Relaxed surfaces of Nb2Cr2C3 (Cmcm)

Miller indices refer to the conventional cell with roughly a = 3.0 Å, b = 9.6 Å, c = 10.6 Å. A slab's termination, or an adsorbate's site, needn't be the most stable one. Unless it was free, the lattice is the bulk crystal's, which may come from another functional.

A (001) slab (24 C, 16 Cr and 16 Nb atoms, net moment 4.5 μB), relaxed in r2SCAN with the first 32 atoms held:
56
Lattice="3.1166 0 0 0 9.764 0 0 0 34.6935" pbc="T T F"
C 1.558 1.11 12.368
Nb 1.558 4.465 12.368
C 0 5.992 12.368
Nb 0 9.347 12.368
Cr 0 2.263 13.662
Cr 1.558 7.145 13.662
C 1.558 3.452 14.23
C 0 8.334 14.23
Nb 1.558 0 14.858
Nb 0 4.882 14.858
C 0 1.43 15.485
C 1.558 6.312 15.485
Cr 1.558 2.619 16.053
Cr 0 7.501 16.053
Nb 0 0.417 17.347
C 0 3.772 17.347
Nb 1.558 5.299 17.347
C 1.558 8.654 17.347
Cr 1.558 2.619 18.64
Cr 0 7.501 18.64
C 0 1.43 19.208
C 1.558 6.312 19.208
Nb 1.558 0 19.836
Nb 0 4.882 19.836
C 1.558 3.452 20.464
C 0 8.334 20.464
Cr 0 2.263 21.031
Cr 1.558 7.145 21.031
C 1.558 1.11 22.325
Nb 1.558 4.465 22.325
C 0 5.992 22.325
Nb 0 9.347 22.325
Nb 0 0.244 7.392
C 1.558 8.756 7.896
Cr 1.558 2.616 8.736
Cr 0 7.548 8.773
C 0 1.427 9.096
C 1.558 6.301 9.103
Nb 0 5.009 9.84
Nb 1.558 0.015 9.91
C 1.558 3.511 10.489
C 0 8.328 10.521
Cr 0 2.281 11.012
Cr 1.558 7.122 11.105
Cr 0 2.24 23.588
Cr 1.558 7.163 23.681
C 1.558 3.446 24.173
C 0 8.393 24.204
Nb 0 4.897 24.783
Nb 1.558 0.127 24.853
C 0 1.419 25.59
C 1.558 6.309 25.598
Cr 1.558 2.666 25.92
Cr 0 7.498 25.957
C 0 3.874 26.798
Nb 1.558 5.126 27.301

A (001) slab (24 C, 16 Cr and 16 Nb atoms), relaxed in r2SCAN with the first 28 atoms held:
56
Lattice="3.1166 0 0 0 9.764 0 0 0 33.3997" pbc="T T F"
Cr 1.558 2.619 12.368
Cr 0 7.501 12.368
C 0 1.43 12.936
C 1.558 6.312 12.936
Nb 1.558 0 13.564
Nb 0 4.882 13.564
C 1.558 3.452 14.192
C 0 8.334 14.192
Cr 0 2.263 14.759
Cr 1.558 7.145 14.759
C 1.558 1.11 16.053
Nb 1.558 4.465 16.053
C 0 5.992 16.053
Nb 0 9.347 16.053
Cr 0 2.263 17.347
Cr 1.558 7.145 17.347
C 1.558 3.452 17.914
C 0 8.334 17.914
Nb 1.558 0 18.542
Nb 0 4.882 18.542
C 0 1.43 19.17
C 1.558 6.312 19.17
Cr 1.558 2.619 19.738
Cr 0 7.501 19.738
Nb 0 0.417 21.031
C 0 3.772 21.031
Nb 1.558 5.299 21.031
C 1.558 8.654 21.031
Cr 0 2.245 7.507
Cr 1.558 7.127 7.507
C 1.558 3.39 7.786
C 0 8.272 7.786
Nb 0 4.7 8.64
Nb 1.558 9.582 8.64
C 0 1.304 9.178
C 1.558 6.186 9.178
Cr 1.558 2.562 9.774
Cr 0 7.444 9.774
C 0 3.743 10.828
C 1.558 8.625 10.828
Nb 0 0.393 11.075
Nb 1.558 5.275 11.075
Cr 1.558 2.64 22.38
Cr 0 7.522 22.38
C 0 1.425 22.9
C 1.558 6.307 22.9
Nb 0 4.863 23.527
Nb 1.558 9.745 23.527
C 1.558 3.46 24.272
C 0 8.342 24.272
Cr 0 2.16 24.747
Cr 1.558 7.042 24.747
C 1.558 0.94 25.569
C 0 5.822 25.569
Nb 1.558 4.522 26.03
Nb 0 9.404 26.03
